Relaxed structures from a DFT study of these cases:
- atomic P on the Ni/Si-terminated NiSi(111) surface; axes b < a < c, 1.3 P atoms/nm²
- subsurface interstitial P under the Ni/Si-terminated NiSi(111) surface; axes b < a < c, 1.3 P atoms/nm²
- inward diffusion of P at the Ni/Si-terminated NiSi(111) surface; axes b < a < c, 1.3 P atoms/nm²
- outward diffusion of P at the Ni/Si-terminated NiSi(111) surface; axes b < a < c, 1.3 P atoms/nm²
- the transition state for diffusion of P into the Ni/Si-terminated NiSi(111) surface; axes b < a < c, 1.3 P atoms/nm²

They can include metastable forms, forms that only their symmetry keeps from distorting, and reference structures, such as a clean host or a free molecule. Many lattices were held, and may come from another functional. Learned potentials proposed many of the starting structures, and made any amorphous part.

A slab (36 Ni, 1 P and 40 Si atoms), relaxed in rev-vdW-DF2 with the first 26 atoms held:
77
Lattice="10.154 0 0 -0.47 7.5943 0 0 0 24.3" pbc="T T F"
Si 8.977 0.833 5.5
Si 3.665 4.63 5.5
Ni 1.128 0.699 5.714
Ni 5.97 4.496 5.714
Si 5.958 2.223 5.849
Si 0.646 6.02 5.849
Si 3.379 1.497 5.925
Si 8.221 5.294 5.925
Ni 8.209 3.022 6.06
Ni 2.897 6.819 6.06
Si 0.36 2.887 6.274
Si 5.202 6.684 6.274
Ni 7.278 0.711 7.01
Ni 1.966 4.508 7.01
Ni 4.285 3.147 7.279
Ni 9.127 6.944 7.279
Si 1.049 0.97 8.015
Si 5.891 4.768 8.015
Ni 3.354 0.836 8.229
Ni 8.196 4.633 8.229
Si 5.605 1.635 8.44
Si 8.184 2.361 8.365
Si 0.293 5.432 8.44
Si 2.872 6.158 8.365
Ni 0.281 3.159 8.575
Ni 5.123 6.956 8.575
Si 2.587 3.019 8.771
Si 7.427 6.822 8.78
Ni 9.501 0.857 9.549
Ni 4.201 4.646 9.547
Ni 6.501 3.293 9.805
Ni 1.183 7.083 9.811
Si 3.245 1.138 10.515
Si 8.085 4.934 10.52
Ni 5.566 0.999 10.747
Ni 0.258 4.805 10.788
Si 0.235 2.516 10.884
Si 2.523 5.566 10.919
Si 5.065 6.325 10.884
Si 7.816 1.782 10.971
Ni 2.478 3.29 11.09
Ni 7.318 7.099 11.114
Si 4.797 3.171 11.313
Si 9.625 6.99 11.317
Ni 1.54 0.992 12.042
Ni 6.375 4.817 12.04
Ni 8.72 3.47 12.297
Ni 3.364 7.245 12.261
Si 5.457 1.271 13.063
P 0.09 5.101 13.068
Ni 2.364 4.919 13.197
Ni 7.768 1.142 13.278
Si 10.011 1.908 13.44
Si 2.426 2.652 13.411
Si 7.216 6.468 13.445
Si 4.637 5.742 13.478
Ni 4.673 3.477 13.592
Ni 9.525 7.229 13.631
Si 6.985 3.324 13.781
Si 1.701 7.116 13.811
Ni 3.753 1.165 14.534
Ni 8.589 4.963 14.551
Ni 0.7 3.615 14.791
Ni 5.524 7.397 14.855
Si 7.46 1.431 15.645
Si 2.351 5.129 15.583
Ni 9.876 1.408 15.678
Ni 4.617 5.165 15.749
Si 2.04 2.029 16.004
Si 4.454 2.906 15.96
Ni 6.678 3.628 15.975
Si 6.856 5.904 16.035
Si 9.086 6.833 16.031
Ni 1.32 7.352 15.988
Si 8.952 3.378 16.332
Si 3.642 7.221 16.288
Si 0.353 5.118 16.894
